Relaxed structures from a DFT study of Au on Mo's site in free-standing monolayer 2H-MoSe2

They can include metastable forms and reference structures, such as a clean host or a free molecule. Learned potentials proposed many of the starting structures, and made any amorphous part.

A slab (AuMo35Se72, net moment 3 μB), relaxed in HSE06:
108
Lattice="19.6876 0 0 -9.8438 17.05 0 0 0 19" pbc="T T F"
Se 8.013 15.993 7.733
Se 13.118 1.895 7.845
Se -1.634 4.798 7.845
Se 4.902 10.4 7.844
Se 8.201 10.413 7.845
Se -6.506 13.235 7.845
Se 3.244 13.239 7.836
Se 6.494 13.201 7.808
Se 1.614 16.095 7.844
Se 4.835 16.073 7.808
Se 3.29 1.899 7.941
Se 6.568 1.899 7.883
Se 9.843 1.897 7.858
Se 16.422 1.891 7.867
Se 4.929 4.739 7.883
Se 8.205 4.737 7.865
Se 11.485 4.738 7.854
Se 14.768 4.742 7.855
Se 1.651 4.782 7.873
Se -3.284 7.59 7.856
Se 0.002 7.593 7.869
Se 3.283 7.584 7.864
Se 6.565 7.575 7.858
Se 9.846 7.577 7.854
Se 13.125 7.577 7.851
Se -4.913 10.411 7.856
Se -1.641 10.419 7.854
Se 1.629 10.414 7.852
Se 11.491 10.418 7.855
Se -3.267 13.254 7.869
Se -0.01 13.253 7.852
Se 9.849 13.275 7.867
Se -4.877 16.089 7.873
Se -1.634 16.101 7.864
Se -0.021 1.967 7.957
Se -8.15 16.048 7.957
Mo 8.103 14.15 9.446
Mo 6.461 16.992 9.446
Mo 9.845 0 9.509
Mo 8.216 2.845 9.519
Mo 11.486 2.842 9.503
Mo 14.756 2.842 9.496
Mo 4.949 2.857 9.548
Mo -1.689 2.981 9.542
Mo -3.283 5.706 9.512
Mo 0.002 5.716 9.533
Mo 3.29 5.712 9.532
Mo 6.572 5.693 9.519
Mo 9.849 5.686 9.507
Mo 13.127 5.687 9.503
Mo -1.646 8.537 9.512
Mo 1.643 8.537 9.515
Mo 4.922 8.526 9.509
Mo 8.205 8.526 9.503
Mo 11.488 8.524 9.503
Mo 14.763 8.523 9.506
Mo 6.536 11.341 9.492
Mo -6.544 11.354 9.512
Mo -3.274 11.356 9.512
Mo -0.005 11.364 9.508
Mo 3.266 11.357 9.499
Mo 9.839 11.357 9.497
Mo -8.107 14.097 9.542
Mo -4.893 14.194 9.533
Mo -1.629 14.204 9.515
Mo 1.625 14.2 9.499
Mo 4.881 14.185 9.476
Mo -3.253 17.043 9.532
Mo 3.246 17.04 9.492
Mo 1.679 2.976 9.579
Mo -6.427 17.015 9.579
Au 0.495 0.285 9.684
Se 16.396 1.846 11.12
Se 13.123 1.888 11.148
Se 8.197 10.421 11.148
Se 6.516 13.236 11.138
Se 3.264 13.251 11.145
Se 9.797 13.275 11.12
Se 4.877 16.074 11.138
Se 8.135 16.063 11.056
Se 3.319 1.916 11.201
Se 6.595 1.899 11.183
Se 9.859 1.896 11.162
Se 8.218 4.744 11.165
Se 11.49 4.737 11.154
Se 14.761 4.731 11.152
Se -1.66 4.821 11.213
Se 1.659 4.834 11.222
Se 4.942 4.762 11.183
Se -3.291 7.594 11.162
Se -0.002 7.614 11.171
Se 3.29 7.607 11.173
Se 6.571 7.59 11.162
Se 9.847 7.582 11.154
Se 13.122 7.576 11.156
Se -4.913 10.402 11.162
Se -1.638 10.421 11.166
Se 1.637 10.428 11.162
Se 4.91 10.417 11.156
Se 11.478 10.417 11.152
Se -6.499 13.202 11.213
Se -3.251 13.241 11.171
Se 0.005 13.254 11.162
Se -4.827 16.069 11.222
Se -1.611 16.096 11.173
Se 1.633 16.093 11.156
Se -0.027 2.104 11.267
Se -8.035 15.975 11.267

A slab (AuMo35Se72, net moment 1 μB), relaxed in HSE06:
108
Lattice="19.6876 0 0 -9.8438 17.05 0 0 0 19" pbc="T T F"
Se 8.018 15.999 7.748
Se 13.117 1.895 7.844
Se -1.636 4.796 7.839
Se 13.124 7.579 7.849
Se 1.629 10.416 7.849
Se 4.902 10.401 7.842
Se 8.2 10.413 7.844
Se -6.507 13.235 7.844
Se 3.245 13.24 7.836
Se 6.496 13.203 7.811
Se -0.009 13.253 7.85
Se 1.616 16.095 7.843
Se 4.837 16.073 7.813
Se 3.295 1.901 7.931
Se 6.572 1.899 7.877
Se 9.845 1.897 7.856
Se 16.412 1.889 7.858
Se -0.015 1.978 7.936
Se 4.931 4.741 7.877
Se 8.207 4.738 7.862
Se 11.485 4.739 7.852
Se 14.766 4.743 7.851
Se 1.653 4.789 7.862
Se -3.285 7.59 7.852
Se 0.001 7.596 7.863
Se 3.284 7.586 7.859
Se 6.566 7.577 7.855
Se 9.847 7.578 7.852
Se -4.913 10.412 7.854
Se -1.641 10.419 7.852
Se 11.489 10.419 7.854
Se -3.264 13.253 7.866
Se 9.846 13.276 7.867
Se -8.13 16.043 7.937
Se -4.867 16.086 7.864
Se -1.63 16.101 7.861
Mo 6.468 16.999 9.446
Mo 9.847 0 9.508
Mo 8.217 2.845 9.516
Mo 11.486 2.844 9.501
Mo 14.756 2.843 9.494
Mo 4.952 2.858 9.539
Mo -1.695 2.973 9.532
Mo -3.284 5.705 9.507
Mo 0.003 5.716 9.525
Mo 3.29 5.713 9.525
Mo 6.572 5.693 9.515
Mo 9.85 5.687 9.505
Mo 13.126 5.688 9.501
Mo -1.646 8.536 9.508
Mo 1.643 8.537 9.511
Mo 4.922 8.526 9.506
Mo 8.205 8.526 9.501
Mo 11.488 8.525 9.502
Mo 14.763 8.524 9.503
Mo 6.535 11.339 9.491
Mo -6.545 11.355 9.51
Mo -3.273 11.356 9.51
Mo -0.004 11.364 9.505
Mo 3.266 11.357 9.497
Mo 9.838 11.358 9.496
Mo -8.112 14.101 9.536
Mo -4.89 14.194 9.528
Mo -1.628 14.204 9.513
Mo 1.625 14.2 9.498
Mo 4.881 14.183 9.477
Mo 8.103 14.151 9.456
Mo -3.249 17.043 9.527
Mo 3.246 17.04 9.492
Mo 1.678 2.982 9.564
Mo -6.417 17.013 9.567
Au 0.513 0.293 9.653
Se 16.393 1.847 11.119
Se 13.123 1.89 11.147
Se 14.761 4.733 11.149
Se 8.196 10.42 11.147
Se 3.263 13.25 11.146
Se 6.512 13.23 11.14
Se 9.802 13.274 11.123
Se 4.879 16.076 11.135
Se 8.127 16.054 11.067
Se 3.317 1.917 11.187
Se 6.594 1.9 11.177
Se 9.859 1.897 11.16
Se -0.024 2.095 11.248
Se 8.217 4.745 11.161
Se 11.489 4.738 11.152
Se -1.657 4.815 11.203
Se 1.658 4.833 11.213
Se 4.942 4.761 11.176
Se -3.291 7.592 11.159
Se -0.002 7.612 11.166
Se 3.29 7.606 11.168
Se 6.571 7.59 11.159
Se 9.847 7.582 11.152
Se 13.122 7.577 11.154
Se -4.913 10.404 11.16
Se -1.638 10.42 11.163
Se 1.637 10.426 11.16
Se 4.909 10.415 11.154
Se 11.478 10.418 11.15
Se -6.501 13.208 11.206
Se -3.251 13.241 11.168
Se 0.005 13.253 11.161
Se -4.825 16.07 11.216
Se -1.61 16.096 11.17
Se 1.633 16.093 11.156
Se -8.035 15.983 11.252

A slab (AuMo35Se72, net moment 5 μB), relaxed in HSE06:
108
Lattice="19.6876 0 0 -9.8438 17.05 0 0 0 19" pbc="T T F"
Se 6.57 1.896 7.849
Se 9.844 1.896 7.849
Se 13.119 1.895 7.85
Se -0.001 2.037 7.82
Se 4.927 4.741 7.85
Se 8.206 4.737 7.85
Se 14.762 4.741 7.85
Se -1.647 4.791 7.833
Se 1.649 4.789 7.834
Se -3.284 7.59 7.847
Se 0.001 7.599 7.848
Se 3.285 7.59 7.847
Se 6.565 7.577 7.849
Se 9.844 7.576 7.85
Se 13.124 7.577 7.849
Se -4.913 10.411 7.847
Se -1.637 10.421 7.846
Se 1.638 10.421 7.846
Se 4.913 10.41 7.847
Se 8.201 10.412 7.85
Se 11.486 10.413 7.85
Se -6.52 13.228 7.834
Se 6.52 13.228 7.833
Se -3.263 13.25 7.847
Se 0 13.257 7.846
Se 3.263 13.25 7.848
Se -8.075 16.029 7.817
Se 8.08 16.033 7.821
Se -4.872 16.083 7.834
Se -1.628 16.099 7.846
Se 1.628 16.099 7.847
Se 4.871 16.081 7.833
Se 3.284 1.895 7.865
Se 16.408 1.894 7.867
Se 11.484 4.737 7.85
Se 9.844 13.26 7.866
Mo 9.844 0 9.5
Mo 4.934 2.848 9.5
Mo 8.207 2.842 9.5
Mo 11.482 2.842 9.5
Mo 14.756 2.847 9.5
Mo -1.667 2.938 9.501
Mo 1.669 2.933 9.501
Mo -3.287 5.705 9.5
Mo 0 5.713 9.5
Mo 3.288 5.705 9.5
Mo 6.566 5.686 9.5
Mo 9.845 5.683 9.5
Mo 13.124 5.686 9.5
Mo -4.922 8.525 9.5
Mo -1.642 8.535 9.5
Mo 1.643 8.535 9.5
Mo 4.923 8.524 9.5
Mo 8.203 8.521 9.5
Mo 11.486 8.522 9.5
Mo -6.547 11.35 9.5
Mo -3.273 11.36 9.5
Mo 0 11.366 9.5
Mo 3.274 11.359 9.5
Mo 6.547 11.35 9.5
Mo 9.844 11.354 9.5
Mo -8.136 14.138 9.5
Mo 8.136 14.138 9.5
Mo -4.896 14.194 9.5
Mo -1.631 14.205 9.5
Mo 1.631 14.205 9.5
Mo 4.897 14.193 9.5
Au -9.834 17.048 9.5
Mo -6.469 17.028 9.5
Mo -3.259 17.044 9.5
Mo 3.259 17.044 9.5
Mo 6.466 17.025 9.5
Se 3.284 1.895 11.136
Se 16.408 1.894 11.133
Se 9.844 13.26 11.135
Se 6.57 1.896 11.151
Se 9.844 1.896 11.151
Se 13.119 1.895 11.15
Se -0.001 2.038 11.181
Se 4.927 4.741 11.151
Se 8.206 4.737 11.15
Se 11.484 4.737 11.15
Se 14.762 4.741 11.15
Se -1.647 4.791 11.168
Se 1.649 4.789 11.167
Se -3.284 7.59 11.153
Se 0 7.599 11.152
Se 3.285 7.59 11.154
Se 6.565 7.576 11.151
Se 9.844 7.576 11.15
Se 13.124 7.577 11.151
Se -4.913 10.411 11.153
Se -1.637 10.421 11.154
Se 1.637 10.421 11.154
Se 4.913 10.41 11.154
Se 8.201 10.412 11.151
Se 11.487 10.413 11.15
Se -6.519 13.228 11.166
Se 6.52 13.228 11.167
Se -3.263 13.25 11.152
Se 0 13.257 11.154
Se 3.263 13.25 11.152
Se -8.076 16.029 11.183
Se 8.08 16.033 11.18
Se -4.871 16.083 11.166
Se -1.628 16.099 11.153
Se 1.628 16.099 11.153
Se 4.871 16.081 11.168

A slab (AuMo35Se72, net moment 1 μB), relaxed in HSE06:
108
Lattice="19.6876 0 0 -9.8438 17.05 0 0 0 19" pbc="T T F"
Se -1.638 4.801 7.839
Se 4.902 10.401 7.847
Se -6.504 13.231 7.839
Se 3.244 13.239 7.841
Se 6.494 13.203 7.822
Se 8.015 15.993 7.763
Se 1.615 16.095 7.847
Se 4.837 16.072 7.822
Se 3.296 1.902 7.925
Se 6.573 1.899 7.877
Se 9.846 1.898 7.859
Se 13.12 1.895 7.85
Se 16.418 1.88 7.871
Se -0.017 1.988 7.927
Se 4.931 4.743 7.877
Se 8.208 4.739 7.865
Se 11.486 4.738 7.856
Se 14.767 4.741 7.856
Se 1.653 4.793 7.861
Se -3.285 7.59 7.856
Se 0.001 7.598 7.866
Se 3.285 7.588 7.862
Se 6.566 7.578 7.859
Se 9.847 7.578 7.856
Se 13.124 7.577 7.853
Se -4.912 10.41 7.856
Se -1.641 10.419 7.854
Se 1.63 10.416 7.853
Se 8.201 10.414 7.85
Se 11.489 10.419 7.857
Se -3.263 13.252 7.866
Se -0.008 13.253 7.853
Se 9.837 13.278 7.872
Se -8.129 16.041 7.927
Se -4.866 16.084 7.861
Se -1.63 16.101 7.862
Mo 9.845 0 9.51
Mo 8.217 2.845 9.518
Mo 11.486 2.843 9.505
Mo 14.758 2.842 9.5
Mo 4.951 2.858 9.538
Mo -1.688 2.981 9.533
Mo -3.283 5.706 9.511
Mo 0.002 5.717 9.526
Mo 3.29 5.712 9.526
Mo 6.572 5.693 9.518
Mo 9.85 5.687 9.509
Mo 13.127 5.686 9.505
Mo -1.646 8.537 9.512
Mo 1.643 8.537 9.514
Mo 4.923 8.526 9.51
Mo 8.205 8.526 9.505
Mo 11.488 8.525 9.505
Mo 14.764 8.523 9.507
Mo 6.535 11.339 9.498
Mo -6.544 11.353 9.511
Mo -3.273 11.356 9.512
Mo -0.005 11.364 9.509
Mo 3.265 11.356 9.503
Mo 9.841 11.36 9.5
Mo -8.106 14.097 9.533
Mo -4.891 14.193 9.526
Mo -1.629 14.204 9.514
Mo 1.624 14.2 9.503
Mo 4.877 14.182 9.486
Mo 8.1 14.152 9.465
Mo -3.251 17.043 9.526
Mo 3.243 17.04 9.498
Mo 6.463 16.99 9.465
Au 0.499 0.288 9.632
Mo 1.682 2.983 9.559
Mo -6.42 17.015 9.559
Se 16.4 1.848 11.125
Se 6.509 13.228 11.146
Se 9.8 13.279 11.125
Se 8.092 16.038 11.107
Se 4.867 16.073 11.146
Se 3.315 1.914 11.182
Se 6.592 1.899 11.177
Se 9.857 1.897 11.163
Se 13.124 1.89 11.152
Se -0.024 2.084 11.237
Se 8.217 4.744 11.164
Se 11.49 4.737 11.156
Se 14.763 4.733 11.154
Se -1.656 4.818 11.207
Se 1.657 4.83 11.213
Se 4.941 4.759 11.177
Se -3.29 7.593 11.163
Se -0.002 7.612 11.168
Se 3.289 7.604 11.171
Se 6.571 7.588 11.163
Se 9.848 7.581 11.156
Se 13.123 7.576 11.158
Se -4.913 10.404 11.163
Se -1.638 10.42 11.167
Se 1.635 10.425 11.164
Se 4.908 10.414 11.16
Se 8.199 10.42 11.152
Se 11.48 10.418 11.154
Se -6.499 13.207 11.207
Se -3.253 13.242 11.169
Se 3.258 13.248 11.153
Se 0.003 13.253 11.164
Se -8.05 15.987 11.237
Se -4.832 16.07 11.212
Se -1.614 16.096 11.171
Se 1.629 16.093 11.16

A slab (AuMo35Se72, charge -1, net moment 2 μB), relaxed in r2SCAN+rVV10:
108
Lattice="19.822 0 0 -9.911 17.1663 0 0 0 19" pbc="T T F"
Se 8.113 16.114 7.697
Se 9.91 1.907 7.83
Se 13.221 1.905 7.814
Se 16.564 1.902 7.846
Se 8.258 4.762 7.837
Se 11.571 4.763 7.825
Se 14.882 4.769 7.828
Se -1.64 4.85 7.818
Se -3.304 7.649 7.828
Se 3.303 7.64 7.835
Se 6.604 7.618 7.827
Se 9.916 7.618 7.821
Se 13.222 7.622 7.821
Se 0.002 7.657 7.843
Se -4.947 10.487 7.823
Se -1.655 10.499 7.825
Se 1.638 10.493 7.82
Se 4.935 10.474 7.805
Se 8.25 10.467 7.808
Se 11.58 10.475 7.823
Se -6.572 13.332 7.824
Se -0.015 13.35 7.82
Se 3.271 13.332 7.799
Se 6.566 13.298 7.773
Se 9.926 13.311 7.798
Se -3.303 13.352 7.844
Se -1.657 16.213 7.838
Se 1.627 16.206 7.813
Se 4.876 16.18 7.763
Se 3.289 1.905 7.936
Se 6.599 1.909 7.861
Se 1.659 4.821 7.857
Se 4.953 4.763 7.861
Se -4.941 16.204 7.854
Se -0.027 1.991 7.966
Se -8.285 16.161 7.984
Mo 8.235 14.22 9.404
Mo 4.923 14.286 9.438
Mo 6.536 17.074 9.401
Mo 4.972 2.873 9.537
Mo 8.27 2.858 9.499
Mo 11.571 2.854 9.479
Mo 14.87 2.853 9.472
Mo -1.694 3.04 9.536
Mo 6.612 5.725 9.497
Mo 9.919 5.717 9.482
Mo 13.225 5.718 9.48
Mo -3.3 5.754 9.492
Mo 0.002 5.776 9.521
Mo 3.311 5.761 9.515
Mo -4.957 8.587 9.483
Mo -1.657 8.607 9.491
Mo 1.654 8.607 9.493
Mo 4.955 8.59 9.482
Mo 8.26 8.571 9.474
Mo 11.57 8.569 9.477
Mo -6.585 11.433 9.487
Mo -3.301 11.438 9.49
Mo -0.006 11.449 9.483
Mo 3.292 11.438 9.469
Mo 6.577 11.418 9.458
Mo 9.904 11.417 9.462
Mo 11.591 14.157 9.513
Mo -4.942 14.297 9.515
Mo -1.646 14.303 9.493
Mo 1.638 14.297 9.471
Mo -3.289 17.157 9.514
Mo -0.001 17.164 9.485
Mo 3.28 17.152 9.464
Mo 1.686 3.02 9.585
Mo -6.5 17.119 9.578
Au 0.526 0.349 9.72
Se 8.271 16.199 10.98
Se 16.532 1.838 11.09
Se 9.93 1.904 11.144
Se 13.226 1.894 11.129
Se 8.274 4.772 11.148
Se 11.574 4.762 11.135
Se 14.871 4.755 11.135
Se 6.614 7.64 11.141
Se 9.915 7.626 11.134
Se 13.216 7.622 11.138
Se -3.315 7.657 11.147
Se -4.95 10.48 11.147
Se 1.651 10.511 11.143
Se 4.947 10.498 11.134
Se 8.247 10.48 11.12
Se 11.558 10.477 11.128
Se 3.299 13.346 11.119
Se 6.592 13.34 11.094
Se 9.859 13.316 11.115
Se 0.006 13.351 11.144
Se 1.652 16.202 11.133
Se 4.934 16.179 11.11
Se 3.333 1.925 11.203
Se 6.635 1.909 11.171
Se 4.972 4.795 11.172
Se -1.672 4.883 11.215
Se 1.674 4.897 11.221
Se -0.002 7.687 11.161
Se 3.315 7.673 11.157
Se -1.65 10.504 11.151
Se -6.575 13.301 11.189
Se -3.285 13.335 11.155
Se -4.875 16.177 11.215
Se -1.627 16.205 11.156
Se -0.027 2.182 11.303
Se -8.117 16.066 11.277

A slab (AuMo35Se72, charge -1, net moment 4 μB), relaxed in r2SCAN+rVV10:
108
Lattice="19.822 0 0 -9.911 17.1663 0 0 0 19" pbc="T T F"
Se 8.082 16.111 7.661
Se 9.902 1.908 7.826
Se 13.212 1.908 7.805
Se 16.558 1.919 7.825
Se -1.646 4.835 7.822
Se 8.252 4.763 7.834
Se 11.56 4.768 7.816
Se 14.871 4.774 7.812
Se -3.301 7.647 7.814
Se 0.007 7.645 7.834
Se 3.303 7.627 7.833
Se 6.604 7.619 7.827
Se 9.91 7.625 7.816
Se 13.215 7.629 7.812
Se -4.939 10.483 7.815
Se -1.647 10.493 7.817
Se 1.644 10.485 7.815
Se 4.939 10.47 7.806
Se 8.26 10.485 7.806
Se 11.571 10.489 7.814
Se -6.547 13.322 7.826
Se -3.287 13.348 7.834
Se -0.008 13.346 7.815
Se 3.27 13.33 7.794
Se 6.547 13.295 7.758
Se 9.943 13.375 7.823
Se -1.654 16.211 7.834
Se 1.626 16.206 7.806
Se 4.873 16.185 7.754
Se 3.278 1.891 7.938
Se 6.592 1.907 7.862
Se -0.033 1.992 7.918
Se 1.658 4.784 7.87
Se 4.949 4.753 7.862
Se -8.189 16.135 7.909
Se -4.936 16.208 7.871
Mo 4.923 14.286 9.432
Mo 8.176 14.258 9.389
Mo 6.52 17.109 9.387
Mo 4.963 2.864 9.541
Mo 8.264 2.86 9.497
Mo 11.564 2.859 9.47
Mo 14.863 2.861 9.459
Mo -1.68 3.003 9.522
Mo 3.311 5.75 9.514
Mo 6.61 5.724 9.497
Mo 9.912 5.722 9.477
Mo 13.216 5.723 9.468
Mo -3.312 5.757 9.478
Mo -0.002 5.766 9.512
Mo -4.955 8.583 9.471
Mo -1.652 8.599 9.481
Mo 1.655 8.598 9.488
Mo 4.954 8.585 9.481
Mo 8.259 8.583 9.471
Mo 11.565 8.581 9.469
Mo -6.581 11.417 9.48
Mo -3.29 11.435 9.482
Mo 0.001 11.444 9.477
Mo 3.294 11.437 9.466
Mo 6.585 11.424 9.457
Mo 9.91 11.44 9.461
Mo -8.157 14.21 9.522
Mo -4.918 14.281 9.514
Mo -1.637 14.299 9.489
Mo 1.641 14.298 9.465
Mo -3.275 17.158 9.515
Mo 0.001 17.163 9.481
Mo 3.276 17.155 9.456
Mo 1.659 2.957 9.587
Mo -6.52 17.121 9.587
Au 0.467 0.261 9.776
Se 8.268 16.219 10.971
Se 9.927 1.906 11.139
Se 13.221 1.899 11.118
Se 16.521 1.857 11.085
Se 8.271 4.774 11.146
Se 11.569 4.766 11.127
Se 14.862 4.761 11.123
Se 6.615 7.642 11.139
Se 9.913 7.633 11.128
Se 13.212 7.626 11.126
Se -3.313 7.652 11.137
Se -4.94 10.47 11.139
Se -1.643 10.494 11.142
Se 1.654 10.504 11.138
Se 4.95 10.495 11.129
Se 8.256 10.498 11.119
Se 11.555 10.487 11.125
Se 0.014 13.345 11.138
Se 3.298 13.347 11.114
Se 6.579 13.346 11.098
Se 9.87 13.374 11.09
Se 1.654 16.203 11.128
Se 4.934 16.189 11.1
Se 3.32 1.915 11.212
Se 6.633 1.907 11.173
Se 4.968 4.789 11.173
Se -1.685 4.87 11.185
Se 1.665 4.865 11.204
Se -0.001 7.674 11.154
Se 3.311 7.662 11.155
Se -6.537 13.272 11.183
Se -3.265 13.327 11.155
Se -4.863 16.175 11.205
Se -1.618 16.201 11.156
Se -0.055 2.198 11.337
Se -8.033 16.019 11.339

A slab (AuMo35Se72, charge -1, net moment 6 μB), relaxed in r2SCAN+rVV10:
108
Lattice="19.822 0 0 -9.911 17.1663 0 0 0 19" pbc="T T F"
Se 6.61 1.907 7.845
Se 9.913 1.909 7.843
Se 13.217 1.906 7.845
Se 0 2.056 7.833
Se 1.658 4.848 7.815
Se 4.957 4.77 7.845
Se 8.261 4.769 7.845
Se 11.565 4.769 7.846
Se 14.87 4.77 7.845
Se -1.655 4.854 7.81
Se -3.305 7.648 7.84
Se 3.309 7.647 7.84
Se 6.611 7.629 7.843
Se 9.913 7.631 7.845
Se 13.216 7.63 7.843
Se 0.002 7.666 7.84
Se -4.94 10.48 7.84
Se -1.644 10.495 7.837
Se 1.647 10.494 7.837
Se 4.944 10.479 7.84
Se 8.26 10.492 7.845
Se 11.566 10.492 7.845
Se -6.535 13.306 7.811
Se -3.271 13.334 7.84
Se 0.001 13.345 7.837
Se 3.273 13.334 7.84
Se 6.54 13.307 7.812
Se -8.128 16.138 7.831
Se 8.133 16.141 7.833
Se -4.882 16.178 7.815
Se -1.634 16.207 7.84
Se 1.636 16.207 7.84
Se 4.881 16.176 7.811
Se 3.284 1.895 7.876
Se 16.546 1.894 7.88
Se 9.913 13.381 7.879
Mo 9.912 0 9.5
Mo 4.964 2.865 9.5
Mo 8.262 2.86 9.5
Mo 11.564 2.86 9.5
Mo 14.862 2.865 9.5
Mo -1.657 3.019 9.5
Mo 1.662 3.006 9.5
Mo 6.609 5.725 9.5
Mo 9.913 5.723 9.5
Mo 13.218 5.725 9.5
Mo -3.304 5.753 9.5
Mo 0.001 5.774 9.5
Mo 3.308 5.751 9.5
Mo -4.953 8.584 9.5
Mo -1.652 8.602 9.5
Mo 1.656 8.601 9.5
Mo 4.957 8.583 9.5
Mo 8.259 8.584 9.5
Mo 11.567 8.584 9.5
Mo -6.581 11.428 9.5
Mo -3.287 11.434 9.501
Mo 0.001 11.445 9.5
Mo 3.29 11.434 9.5
Mo 6.585 11.428 9.5
Mo 9.913 11.438 9.5
Mo -8.126 14.222 9.5
Mo 8.132 14.225 9.499
Mo -4.91 14.28 9.5
Mo -1.634 14.299 9.501
Mo 1.636 14.298 9.5
Mo 4.912 14.28 9.5
Mo -6.475 17.102 9.5
Mo 6.471 17.095 9.499
Au -9.904 17.164 9.499
Mo -3.276 17.155 9.5
Mo 3.278 17.154 9.5
Se 3.283 1.895 11.124
Se 16.546 1.893 11.12
Se 9.913 13.382 11.12
Se 6.61 1.907 11.156
Se 9.913 1.909 11.158
Se 13.217 1.906 11.155
Se 0 2.055 11.166
Se 1.658 4.848 11.185
Se 4.956 4.77 11.155
Se 8.261 4.769 11.156
Se 11.566 4.769 11.155
Se 14.87 4.769 11.155
Se -1.655 4.854 11.19
Se -3.305 7.648 11.16
Se 3.309 7.647 11.16
Se 6.611 7.63 11.158
Se 9.913 7.631 11.155
Se 13.215 7.63 11.158
Se 0.002 7.666 11.161
Se -4.94 10.48 11.16
Se -1.644 10.494 11.164
Se 1.647 10.494 11.164
Se 4.944 10.479 11.16
Se 8.26 10.493 11.155
Se 11.566 10.492 11.155
Se -6.536 13.306 11.189
Se -3.271 13.335 11.161
Se 0.001 13.345 11.164
Se 3.274 13.334 11.16
Se 6.54 13.307 11.187
Se -8.128 16.138 11.169
Se 8.133 16.141 11.165
Se -4.883 16.178 11.185
Se -1.634 16.207 11.161
Se 1.636 16.207 11.16
Se 4.882 16.176 11.189

A slab (AuMo35Se72, charge -1), relaxed in r2SCAN+rVV10:
108
Lattice="19.822 0 0 -9.911 17.1663 0 0 0 19" pbc="T T F"
Se 8.162 16.155 7.666
Se 9.896 1.907 7.824
Se 13.196 1.908 7.807
Se 16.502 1.946 7.806
Se -1.647 4.815 7.831
Se 8.247 4.761 7.834
Se 11.558 4.77 7.818
Se 14.867 4.786 7.827
Se -3.303 7.642 7.824
Se 0 7.634 7.846
Se 3.299 7.628 7.835
Se 6.599 7.617 7.824
Se 9.91 7.624 7.818
Se 13.215 7.63 7.819
Se -4.945 10.485 7.824
Se -1.651 10.491 7.822
Se 1.644 10.487 7.815
Se 4.942 10.48 7.803
Se 8.25 10.474 7.807
Se 11.578 10.482 7.827
Se -6.566 13.334 7.831
Se -3.301 13.349 7.846
Se -0.007 13.347 7.815
Se 3.289 13.343 7.795
Se 6.59 13.323 7.766
Se 9.937 13.317 7.807
Se -1.656 16.209 7.835
Se 1.636 16.206 7.803
Se 4.923 16.211 7.765
Se 6.584 1.904 7.865
Se 1.645 4.782 7.866
Se 4.941 4.75 7.865
Se -4.949 16.2 7.866
Se -0.064 1.907 8.023
Se 3.266 1.886 7.962
Se -8.296 16.159 8.023
Mo 16.471 0.02 9.396
Mo 4.952 14.303 9.428
Mo 8.254 14.253 9.398
Mo 4.96 2.864 9.547
Mo 8.257 2.857 9.495
Mo 11.553 2.861 9.471
Mo 14.842 2.862 9.467
Mo 18.041 2.981 9.532
Mo 0 5.746 9.524
Mo 3.3 5.746 9.516
Mo 6.603 5.723 9.496
Mo 9.908 5.72 9.478
Mo 13.209 5.727 9.476
Mo -3.299 5.753 9.49
Mo -4.955 8.584 9.481
Mo -1.658 8.597 9.489
Mo 1.653 8.599 9.489
Mo 4.953 8.589 9.478
Mo 8.254 8.574 9.471
Mo 11.565 8.575 9.476
Mo -6.579 11.433 9.491
Mo -3.295 11.433 9.489
Mo 0.001 11.445 9.477
Mo 3.298 11.442 9.462
Mo 6.584 11.433 9.455
Mo 9.9 11.421 9.467
Mo 11.6 14.134 9.533
Mo -4.935 14.294 9.524
Mo -1.638 14.299 9.489
Mo 1.647 14.301 9.462
Mo -3.286 17.151 9.516
Mo 0.004 17.161 9.478
Mo 3.283 17.152 9.455
Mo 1.649 2.994 9.611
Mo -6.495 17.098 9.611
Au 0.541 0.314 9.8
Se 8.368 16.274 10.93
Se 9.92 1.902 11.137
Se 13.199 1.894 11.119
Se 16.463 1.875 11.123
Se 8.265 4.772 11.144
Se 11.561 4.765 11.13
Se 14.854 4.769 11.129
Se -3.313 7.649 11.147
Se 6.608 7.64 11.138
Se 9.908 7.629 11.131
Se 13.21 7.627 11.135
Se -4.943 10.473 11.147
Se -1.642 10.497 11.146
Se 1.658 10.509 11.136
Se 4.951 10.504 11.127
Se 8.24 10.483 11.12
Se 11.557 10.479 11.13
Se 0.019 13.348 11.136
Se 9.855 13.318 11.124
Se 3.317 13.359 11.106
Se 6.609 13.364 11.088
Se 1.662 16.202 11.126
Se 4.968 16.208 11.087
Se 3.324 1.919 11.223
Se 6.632 1.904 11.173
Se -1.682 4.842 11.206
Se 4.965 4.792 11.173
Se 1.667 4.885 11.23
Se -0.004 7.67 11.155
Se 3.312 7.668 11.152
Se -6.56 13.289 11.206
Se -3.271 13.328 11.155
Se -4.848 16.168 11.23
Se -1.615 16.201 11.152
Se -0.052 2.173 11.334
Se -8.058 16.037 11.332
